Relaxed structures from a DFT study of atomic Cl adsorbed on a free monolayer of MoS2, with one top S in 16 missing

They can include metastable forms and reference structures, such as a clean host or a free molecule. Learned potentials proposed many of the starting structures, and made any amorphous part.

A slab (ClMo16S31, net moment 1 μB), relaxed in r2SCAN+rVV10 with the first atom held:
48
Lattice="12.6927 0 0 -6.3464 10.9922 0 0 0 20" pbc="T T F"
S 1.587 0.916 5.052
S 4.765 0.885 5.079
S 7.935 0.881 5.098
S 11.094 0.859 5.117
S -0.008 3.627 5.093
S 3.175 3.643 5.082
S 6.346 3.633 5.098
S 9.512 3.626 5.104
S -1.594 6.373 5.093
S 1.592 6.382 5.093
S 4.777 6.385 5.112
S 7.906 6.38 5.117
S -3.145 9.11 5.052
S 0.012 9.122 5.082
S 3.187 9.138 5.113
S 6.341 9.124 5.161
Mo -0.005 1.794 6.649
Mo 3.171 1.807 6.627
Mo 6.343 1.797 6.646
Mo 1.585 4.545 6.643
Mo -3.18 7.292 6.649
Mo -0.002 7.294 6.643
Mo -1.58 10.036 6.627
Mo -4.7 10.078 6.562
Mo 9.512 1.795 6.663
Mo -1.587 4.546 6.651
Mo 4.753 4.541 6.654
Mo 7.926 4.542 6.663
Mo 3.174 7.295 6.66
Mo 6.333 7.273 6.698
Mo 1.578 10.04 6.654
Mo 4.735 10.042 6.698
S 1.593 0.868 8.179
S 4.75 0.876 8.184
S 7.918 0.881 8.211
S 11.101 0.9 8.22
S 0.001 3.628 8.202
S 3.163 3.62 8.199
S 6.338 3.619 8.211
S 9.52 3.631 8.212
S 4.736 6.348 8.223
S -1.588 6.381 8.201
S 1.579 6.374 8.203
S 7.945 6.366 8.22
S -3.183 9.14 8.178
S -0.015 9.123 8.199
S 3.135 9.121 8.223
Cl 6.219 9.053 8.436
